Relaxed structures: PtSi on Si(001), with segregated P

The contact is strained to fit the semiconductor's face, in one or more orientations, and the learned potential PET-MAD chose the terminations. DFT then relaxed each cell, with the semiconductor's middle held.

A periodic cell with two interfaces (P2Pt32Si102), relaxed in r2SCAN:
136
Lattice="7.6929 0 0 0 7.6929 0 1.9619 -2.6044 41.4466" pbc="T T T"
Si 3.846 1.923 0.68
Si 7.693 1.923 0.68
Si 3.846 5.77 0.68
Si 7.693 5.77 0.68
Si 1.923 1.923 2.04
Si 5.77 1.923 2.04
Si 1.923 5.77 2.04
Si 5.77 5.77 2.04
Si 1.923 0 3.4
Si 5.77 0 3.4
Si 1.923 3.846 3.4
Si 5.77 3.846 3.4
Si 3.846 0 4.76
Si 7.693 0 4.76
Si 3.846 3.846 4.76
Si 7.693 3.846 4.76
Si 3.89 1.919 6.092
Si 7.664 1.906 6.112
Si 3.845 5.762 6.138
Si 7.695 5.773 6.154
Si 1.947 1.89 7.362
Si 5.763 1.909 7.527
Si 1.937 5.727 7.525
Si 5.759 5.738 7.529
Si 1.925 0.049 8.786
Si 1.925 3.707 8.786
Si 5.757 -0.027 8.903
Si 5.794 3.817 8.915
P 3.786 0.016 10.191
Si 7.743 0.036 10.235
Si 3.81 3.723 10.183
Si 7.763 3.724 10.227
Si 0.695 5.732 11.278
Si 3.173 5.722 11.291
Si 3.813 1.875 11.755
Si 7.701 1.874 11.756
Pt 1.92 1.825 13.289
Pt 5.745 1.819 13.256
Si 5.853 -0.531 13.531
Pt 3.938 5.727 13.517
Si 1.993 -0.517 13.594
Pt 7.771 5.714 13.555
Si 5.836 4.171 13.908
Si 1.996 4.168 13.959
Si 3.902 2.151 14.919
Si 7.729 2.163 14.897
Si 4.053 -0.914 15.663
Si 7.853 -0.917 15.693
Pt 2.202 0.575 15.883
Pt 6.039 0.604 15.877
Pt 3.628 4.365 15.877
Pt 7.441 4.354 15.881
Pt 7.926 2.148 17.45
Pt 4.073 2.145 17.455
Pt 1.672 5.99 17.488
Pt 5.523 5.993 17.485
Si 2.048 3.641 17.551
Si 5.887 3.639 17.568
Si 1.843 0.558 18.325
Si 5.692 0.561 18.319
Si 3.74 6.209 19.032
Si 7.582 6.209 19.031
Si 4.001 3.125 19.715
Si 7.852 3.125 19.71
Pt 3.599 0.775 19.916
Pt 7.444 0.777 19.911
Pt 2.152 4.586 19.936
Pt 6.002 4.584 19.941
Pt 1.678 2.292 21.509
Pt 5.523 2.292 21.51
Pt 4.077 6.175 21.486
Pt 7.925 6.178 21.484
Si 2.082 -0.056 21.718
Si 5.925 -0.056 21.711
Si 1.82 4.555 22.388
Si 5.667 4.552 22.394
Si 3.774 2.516 23.102
Si 7.624 2.512 23.105
Si 3.979 -0.568 23.871
Si 7.819 -0.567 23.859
Pt 3.6 4.777 23.937
Pt 7.454 4.772 23.94
Pt 2.167 0.931 23.978
Pt 6.01 0.93 23.973
Pt 1.681 -1.275 25.545
Pt 5.557 -1.288 25.546
Pt 4.143 2.501 25.545
Pt 7.978 2.476 25.551
Si 2.101 3.997 25.739
Si 5.991 3.994 25.768
Si 1.98 0.915 26.533
Si 5.848 0.927 26.509
Si 3.945 -1.076 27.471
Si 7.79 -1.083 27.538
Si 3.946 3.606 27.828
Si 7.804 3.624 27.897
Pt 2.032 5.07 27.875
Pt 5.887 5.06 27.911
Pt 3.869 1.268 28.144
Pt 7.696 1.275 28.177
Si 5.764 1.246 29.679
Si 1.961 1.253 29.681
Si 5.132 5.104 30.141
Si 2.652 5.096 30.154
Si 2.027 -0.589 31.213
Si 2.008 3.102 31.201
P 5.74 3.119 31.245
Si 5.768 -0.59 31.256
Si 7.752 -0.669 32.527
Si 7.713 3.174 32.534
Si 3.883 -0.562 32.655
Si 3.882 3.096 32.654
Si 7.722 1.244 33.914
Si 3.896 5.115 33.919
Si 7.718 5.105 33.913
Si 3.906 1.259 34.081
Si 1.932 1.256 35.332
Si 1.962 5.081 35.291
Si 5.806 5.092 35.306
Si 5.851 1.244 35.353
Si 1.962 -0.681 36.687
Si 5.808 -0.681 36.687
Si 1.962 3.165 36.687
Si 5.808 3.165 36.687
Si 3.885 -0.681 38.047
Si 7.732 -0.681 38.047
Si 3.885 3.165 38.047
Si 7.732 3.165 38.047
Si 3.885 1.242 39.407
Si 7.732 1.242 39.407
Si 3.885 5.088 39.407
Si 7.732 5.088 39.407
Si 1.962 1.242 40.767
Si 5.808 1.242 40.767
Si 1.962 5.088 40.767
Si 5.808 5.088 40.767

A periodic cell with two interfaces (P2Pt23Si96), relaxed in r2SCAN:
121
Lattice="3.8464 3.8464 0 -7.6929 7.6929 0 0.7256 -1.8677 37.4209" pbc="T T T"
Si 0 1.923 0.68
Si -3.846 5.77 0.68
Si 0 5.77 0.68
Si -3.846 9.616 0.68
Si -1.923 1.923 2.04
Si 1.923 1.923 2.04
Si -5.77 5.77 2.04
Si -1.923 5.77 2.04
Si -1.923 3.846 3.4
Si 1.923 3.846 3.4
Si -5.77 7.693 3.4
Si -1.923 7.693 3.4
Si 0 0 4.76
Si -3.846 3.846 4.76
Si 0 3.846 4.76
Si -3.846 7.693 4.76
Si 0.034 1.928 6.091
Si -0.058 5.781 6.116
Si -3.803 9.598 6.126
Si -3.859 5.769 6.155
Si -1.927 2.021 7.356
Si 1.965 1.847 7.456
Si -5.768 5.711 7.567
Si -1.957 5.797 7.554
Si 1.932 3.904 8.558
Si -1.976 3.836 8.856
Si -5.716 7.641 8.928
Si -1.974 7.67 9.03
P -0.109 0.099 9.931
Si 0.098 3.843 9.958
Si -3.844 3.684 10.351
Si -3.873 7.747 10.521
Si 0.19 1.954 11.227
Si -4.195 9.882 11.365
Si 0.113 5.497 11.579
Si -3.468 4.854 12.374
Si -1.613 1.949 12.626
Si -6.364 6.902 12.692
Pt 1.755 1.603 12.995
Pt -3.958 7.111 12.956
Pt -1.246 4.418 13.276
Pt -1.755 8.83 13.941
Pt 3.178 3.988 13.966
Pt 0.39 6.713 13.98
Si 0.816 3.727 14.387
Si -1.978 6.47 14.457
Si -4.129 9.065 14.543
Si 0.754 1.249 15.447
Si -4.465 6.352 15.475
Si -1.899 3.797 15.561
Pt 1.807 5.225 16.191
Pt -3.206 10.352 16.312
Pt -0.679 7.713 16.359
Pt -2.55 5.743 16.846
Pt 0.111 3.117 16.853
Pt -4.989 8.26 16.85
Si 2.525 3.263 17.554
Si -0.043 5.733 17.571
Si -2.601 8.329 17.608
Si -1.149 2.031 18.507
Si -3.752 4.513 18.605
Si -6.32 7.134 18.631
Pt 1.445 1.895 19.224
Pt -1.216 4.517 19.224
Pt -3.796 7.004 19.266
Pt -0.666 0.175 19.844
Pt -3.035 2.513 19.861
Pt -1.928 8.958 19.904
Si 0.824 3.986 20.611
Si -1.85 6.373 20.658
Si -4.447 8.947 20.686
Si -4.544 6.143 21.619
Si 0.756 1.208 21.697
Si -1.975 3.74 21.767
Pt -7.203 6.541 22.133
Pt -4.306 3.664 22.166
Pt 0.13 3.305 22.739
Pt -2.63 5.946 23.133
Pt -4.807 7.982 23.104
Si -2.391 8.359 23.394
Si 2.453 3.574 23.477
Si -0.36 5.472 23.685
Si -0.911 1.869 24.422
Si -5.353 6.177 24.713
P 2.593 1.865 24.913
Si -3.217 5.822 25.574
Si 0.888 5.829 25.664
Si 0.69 1.877 26.084
Si -3.264 9.763 26.171
Si -3.099 3.925 27.022
Si 0.757 3.958 27.173
Si -3.087 7.649 27.151
Si 0.676 0.077 27.527
Si -1.213 3.935 28.485
Si -1.147 7.731 28.485
Si -4.966 7.703 28.632
Si 2.55 3.931 28.712
Si -5.02 5.769 29.936
Si -1.187 5.832 29.89
Si 2.651 1.955 29.979
Si -1.226 2.051 29.953
Si 0.711 1.975 31.306
Si -3.1 5.818 31.289
Si 0.705 5.839 31.301
Si -3.103 9.669 31.305
Si 0.726 0.055 32.661
Si -3.121 3.902 32.661
Si 0.726 3.902 32.661
Si -3.121 7.748 32.661
Si -1.198 3.902 34.021
Si 2.649 3.902 34.021
Si -5.044 7.748 34.021
Si -1.198 7.748 34.021
Si -1.198 1.979 35.381
Si 2.649 1.979 35.381
Si -5.044 5.825 35.381
Si -1.198 5.825 35.381
Si 0.726 1.979 36.741
Si -3.121 5.825 36.741
Si 0.726 5.825 36.741
Si -3.121 9.672 36.741

A periodic cell with two interfaces (P2Pt40Si136), relaxed in r2SCAN:
178
Lattice="7.6929 0 0 0 11.5393 0 -1.2255 -2.7977 36.6069" pbc="T T T"
Si 0 1.923 0.68
Si 3.846 1.923 0.68
Si 0 5.77 0.68
Si 3.846 5.77 0.68
Si 0 9.616 0.68
Si 3.846 9.616 0.68
Si 1.923 1.923 2.04
Si 5.77 1.923 2.04
Si 1.923 5.77 2.04
Si 5.77 5.77 2.04
Si 1.923 9.616 2.04
Si 5.77 9.616 2.04
Si 1.923 0 3.4
Si 5.77 0 3.4
Si 1.923 3.846 3.4
Si 5.77 3.846 3.4
Si 1.923 7.693 3.4
Si 5.77 7.693 3.4
Si 0 0 4.76
Si 3.846 0 4.76
Si 0 3.846 4.76
Si 3.846 3.846 4.76
Si 0 7.693 4.76
Si 3.846 7.693 4.76
Si 0.038 1.91 6.044
Si 3.879 1.911 6.044
Si -0.058 5.775 6.167
Si 3.785 5.776 6.164
Si 0.042 9.63 6.17
Si 3.873 9.629 6.169
Si 1.964 1.902 7.336
Si 5.811 1.928 7.348
Si 1.848 5.796 7.563
Si 5.69 5.826 7.558
Si 1.968 9.593 7.571
Si 5.815 9.638 7.567
Si 1.76 3.744 8.747
Si 2.065 0.081 8.799
P 5.908 0.138 8.799
Si 5.591 3.773 8.777
Si 1.878 7.697 9.011
Si 5.72 7.74 9.031
Si -0.237 3.089 10.005
Si 3.606 3.051 10.014
Si 4.033 0.602 10.109
Si 0.188 0.662 10.101
Si -0.044 7.843 10.446
Si 3.787 7.828 10.449
Si 0.641 10.053 11.445
Si 4.501 10.045 11.458
Si 0.735 4.397 11.702
Si 4.587 4.397 11.691
Pt 2.61 3.09 12.413
Pt 6.453 3.096 12.435
Pt 6.398 8.848 12.401
Pt 2.548 8.859 12.387
Pt 0.541 0.771 12.493
Pt 4.419 0.778 12.499
Pt 0.602 6.637 12.461
Pt 4.448 6.633 12.461
Si 2.523 -0.424 13.301
Si 6.367 -0.444 13.327
Si 2.591 5.399 13.337
Si 6.44 5.399 13.34
Si 0.936 2.492 14.182
Si 4.792 2.493 14.197
Si 0.896 8.3 14.245
Si 4.741 8.296 14.248
Pt 2.979 3.768 15.178
Pt 6.828 3.774 15.192
Pt 1.043 6.01 15.248
Pt 4.892 6.008 15.241
Pt 2.904 9.565 15.184
Pt 6.753 9.557 15.202
Pt 1.027 0.262 15.298
Pt 4.876 0.259 15.301
Si 2.862 7.265 16.149
Si 2.866 1.511 16.161
Si 6.713 1.513 16.161
Si 6.708 7.259 16.161
Si 4.534 4.348 17.019
Si 0.691 4.354 17.027
Si 0.68 10.149 17.034
Si 4.524 10.148 17.034
Pt 2.519 8.89 17.889
Pt 6.368 8.892 17.899
Pt 2.486 3.102 17.971
Pt 6.332 3.099 17.973
Pt 0.609 6.63 18.002
Pt 4.45 6.624 17.979
Pt 0.595 0.876 18.057
Pt 4.441 0.875 18.056
Si 2.594 -0.347 18.989
Si 6.447 -0.348 19.003
Si 2.659 5.347 18.975
Si 6.508 5.344 18.96
Si 0.943 8.244 19.814
Si 4.784 8.222 19.802
Si 0.976 2.465 19.895
Si 4.822 2.466 19.892
Pt 2.928 9.467 20.568
Pt 6.743 9.451 20.574
Pt 1.006 5.926 20.72
Pt 4.854 5.898 20.688
Pt 0.954 0.185 20.834
Pt 4.799 0.182 20.827
Pt 2.973 3.688 20.772
Pt 6.824 3.698 20.766
Si 2.866 7.19 21.637
Si 6.663 7.174 21.659
Si 2.796 1.451 21.83
Si 6.629 1.471 21.819
Si 0.742 4.381 22.719
Si 4.575 4.393 22.713
Si 0.696 -1.313 22.855
Si 4.573 -1.323 22.857
Pt 2.628 8.898 23.229
Pt 6.463 8.884 23.24
Pt 0.695 6.622 23.491
Pt 4.512 6.621 23.472
Pt 0.65 0.938 23.582
Pt 4.56 0.919 23.587
Pt 2.651 3.265 23.654
Pt 6.486 3.312 23.655
Si 2.637 5.568 24.515
Si 6.463 5.621 24.493
Si 2.602 0.911 24.986
Si 6.465 0.875 25.048
Si 1.847 8.711 25.412
Si -0.557 8.766 25.454
Si 6.481 2.947 26.139
Si 2.633 2.974 26.145
Si 2.605 -0.875 26.49
Si 2.571 6.777 26.52
Si 6.477 6.794 26.532
P 6.544 -0.864 26.588
Si 0.705 3.054 27.55
Si 4.557 3.058 27.539
Si 4.571 -0.865 27.811
Si 4.525 6.826 27.807
Si 0.725 -0.785 27.912
Si 0.683 6.719 27.887
Si 4.562 1.149 29.033
Si 0.696 1.199 29.105
Si 4.543 4.867 29.087
Si 0.695 8.728 29.146
Si 0.697 4.804 29.161
Si 4.56 8.745 29.159
Si 2.641 1.079 30.447
Si 6.459 1.087 30.46
Si 2.636 4.87 30.482
Si 6.451 4.87 30.483
Si 2.622 8.749 30.497
Si 6.478 8.741 30.509
Si 2.621 -0.874 31.847
Si 6.467 -0.874 31.847
Si 2.621 2.972 31.847
Si 6.467 2.972 31.847
Si 2.621 6.818 31.847
Si 6.467 6.818 31.847
Si 0.698 -0.874 33.207
Si 4.544 -0.874 33.207
Si 0.698 2.972 33.207
Si 4.544 2.972 33.207
Si 0.698 6.818 33.207
Si 4.544 6.818 33.207
Si 0.698 1.049 34.567
Si 4.544 1.049 34.567
Si 0.698 4.895 34.567
Si 4.544 4.895 34.567
Si 0.698 8.742 34.567
Si 4.544 8.742 34.567
Si 2.621 1.049 35.927
Si 6.467 1.049 35.927
Si 2.621 4.895 35.927
Si 6.467 4.895 35.927
Si 2.621 8.742 35.927
Si 6.467 8.742 35.927
